Relaxed surfaces of MnCr2O4 (Fd-3m)

Miller indices refer to the conventional cell with roughly a = 8.4 Å. A slab's termination, or an adsorbate's site, needn't be the most stable one. Unless it was free, the lattice is the bulk crystal's, which may come from another functional.

A (100) slab (24 Cr, 12 Mn and 48 O atoms, net moment 12 μB), relaxed in r2SCAN+U:
84
Lattice="8.4503 0 0 0 8.4503 0 0 0 26.9555" pbc="T T F"
O 1.981 2.202 8.051
O 0.142 4.041 8.116
O 6.106 6.527 8.116
O 4.268 8.366 8.051
Mn 2.071 0.005 8.293
O 8.324 0.15 8.306
O 6.375 1.967 8.306
Mn 4.178 2.113 8.294
Cr 8.42 2.156 8.292
Cr 2.027 4.214 8.292
O 4.032 4.309 8.306
O 2.216 6.259 8.306
Cr 4.221 6.354 8.292
Cr 6.279 8.412 8.292
Mn 7.349 5.284 9.08
O 6.409 0.135 10.192
O 8.29 1.983 10.192
O 2.2 4.343 10.192
O 4.048 6.225 10.192
Cr 6.302 2.143 10.309
Cr 4.209 4.237 10.309
Cr 2.04 6.331 10.309
Cr 8.397 8.425 10.309
O 4.333 2.267 10.385
O 6.197 4.132 10.411
O 0.051 6.436 10.411
O 1.916 8.301 10.385
Mn 1.024 3.159 11.363
Mn 5.224 7.409 11.363
O 6.175 2.24 12.292
O 4.305 4.11 12.292
O 1.943 6.458 12.292
O 0.073 8.328 12.292
Cr 2.072 0.007 12.387
Cr 4.176 2.111 12.386
Cr 6.3 4.235 12.401
Cr 8.398 6.333 12.402
O 4.06 0.123 12.537
O 2.189 1.994 12.537
O 8.29 4.343 12.524
O 6.409 6.225 12.524
Mn 7.349 1.059 13.46
Mn 3.124 5.284 13.46
O 2.189 0.123 14.382
O 4.06 1.994 14.382
O 6.409 4.343 14.396
O 8.29 6.225 14.396
Cr 4.176 0.007 14.533
Cr 2.072 2.111 14.533
Cr 8.398 4.235 14.518
Cr 6.3 6.333 14.518
O 0.073 2.24 14.627
O 1.943 4.11 14.627
O 4.305 6.458 14.627
O 6.175 8.328 14.627
Mn 5.224 3.159 15.556
Mn 1.024 7.409 15.556
O 1.916 2.267 16.534
O 0.051 4.132 16.508
O 6.197 6.436 16.508
O 4.333 8.301 16.535
Cr 8.397 2.143 16.61
Cr 2.04 4.237 16.61
Cr 4.209 6.331 16.61
Cr 6.302 8.425 16.61
O 8.29 0.135 16.727
O 6.409 1.983 16.727
O 4.048 4.343 16.727
O 2.2 6.225 16.727
Mn 7.349 5.284 17.839
Mn 4.178 0.005 18.626
O 6.375 0.151 18.613
O 8.324 1.967 18.613
Mn 2.071 2.112 18.626
Cr 6.279 2.156 18.627
Cr 4.221 4.214 18.627
O 2.216 4.309 18.613
O 4.032 6.259 18.613
Cr 2.027 6.354 18.627
Cr 8.42 8.412 18.627
O 6.106 4.041 18.803
O 0.142 6.527 18.803
O 4.268 2.202 18.868
O 1.981 8.366 18.868

A (100) slab (12 Cr, 6 Mn and 24 O atoms, net moment 4.4 μB), relaxed in r2SCAN+U with the first 14 atoms held:
42
Lattice="5.9753 0 0 0 5.9753 0 0 0 26.0187" pbc="T T F"
O 1.494 1.663 11.365
O 1.494 4.312 11.365
Cr 0 2.988 11.485
Cr 2.988 2.988 11.485
O 4.481 1.663 11.604
O 4.481 4.312 11.604
Mn 1.494 0 12.541
O 3.157 2.988 13.478
O 5.806 2.988 13.478
Cr 4.481 1.494 13.597
Cr 4.481 4.481 13.597
O 3.157 0 13.717
O 5.806 0 13.717
Mn 1.494 2.988 14.654
O 4.481 1.237 7.245
O 4.481 4.738 7.245
Cr 3.025 0 7.397
Cr 5.938 0 7.397
O 1.494 1.235 7.442
O 1.494 4.741 7.442
Mn 4.481 2.988 8.17
O 0.18 0 9.301
O 2.808 0 9.301
Cr 1.494 1.518 9.344
Cr 1.494 4.457 9.344
O 0.154 2.988 9.501
O 2.833 2.988 9.501
Mn 4.481 0 10.427
O 4.481 1.323 15.612
O 4.481 4.652 15.612
Cr 3.007 0 15.698
Cr 5.956 0 15.698
O 1.494 1.31 15.827
O 1.494 4.665 15.827
Mn 4.481 2.988 16.83
O 0.16 0 17.721
O 2.828 0 17.721
Cr 1.494 1.553 17.721
Cr 1.494 4.422 17.721
O 0.231 2.988 17.879
O 2.757 2.988 17.879
Mn 4.481 0 18.875
